Crystal record: Mg2Rh4GaSi (P4/mmm)

The starting structure is a guess, made by putting other elements into another crystal's structure, and relaxing or resizing it with learned potentials.

Structure relaxed by r2SCAN in our DFT code. Relaxed separately: the hybrid HSE06 (our DFT code).

Computing times, on virtual CPUs of a shared AMD EPYC server
Method | k-points | One run
r2SCAN (our DFT code) | 10×10×7 | 70 s on 1 CPU
r2SCAN+rVV10 (VASP) | 10×10×7 | not given
HSE06 (our DFT code) | 8×8×6 | 42 s on 6 CPUs
HSEsol (our DFT code) | 8×8×6 | 60 s on 6 CPUs
PBEsol+DMFT (w2dynamics) | 10×10×8 | not given
One run is the wall time to compute the 8-atom cell from scratch, at fixed geometry with those k-points, plus any analysis of its bands, orbitals and charges, which differs between methods. DMFT's k-points and times are for primitive cells, which can have fewer atoms, and one run covers its bands and all the iterations of its loop.

The resistivity is only the part that phonons cause in a perfect, ordered crystal, by the Boltzmann equation with harmonic phonons and no thermal expansion. In tests, half of 74 compounds measured 1.1 to 2 times r2SCAN's value, or 1.2 to 2.1 times PBEsol's, in part from their defects. A quarter measured more, carbides often several times as much, and a few about a third less than was computed. The mean over directions is the inverse of the mean conductivity, and is near a polycrystal's value. HSE06 tends to make a metal's bands too wide and its moments too large, so a GGA is often nearer to measurement.

Formation energy (eV/atom): r2SCAN gives −0.795, HSE06 gives −0.978
Volume per atom (Å³): r2SCAN gives 13.49, HSE06 gives 13.40
Resistivity from phonons at 300 K (mean over directions), in μΩ cm: r2SCAN gives 3.91

It has no band gap in r2SCAN, and the states at the Fermi level are mainly Rh d. It has none in HSE06 or HSEsol either. Dynamical mean-field theory (PBEsol+DMFT in w2dynamics; U = 4.5 eV and J = 0.67 eV on Rh d) describes the paramagnet at 600 K. Such results depend on U and J. The paramagnet is a Fermi liquid. It has a mass enhancement of 1.1 and no large unscreened d moment.

At 0 K, r2SCAN finds no imaginary vibration in a supercell of 144 atoms.

The crystal is tetragonal (P4/mmm). Its primitive cell in JSON:
{"lattice_angstrom": [[4.2348, 0.0, 0.0], [0.0, 4.2348, 0.0], [0.0, 0.0, 6.0201]], "species": ["Mg", "Mg", "Si", "Ga", "Rh", "Rh", "Rh", "Rh"], "fractional": [[0.0, 0.0, 0.0], [0.5, 0.5, 0.5], [0.5, 0.5, 0.0], [0.0, 0.0, 0.5], [0.0, 0.5, 0.2422], [0.0, 0.5, 0.7578], [0.5, 0.0, 0.2422], [0.5, 0.0, 0.7578]]}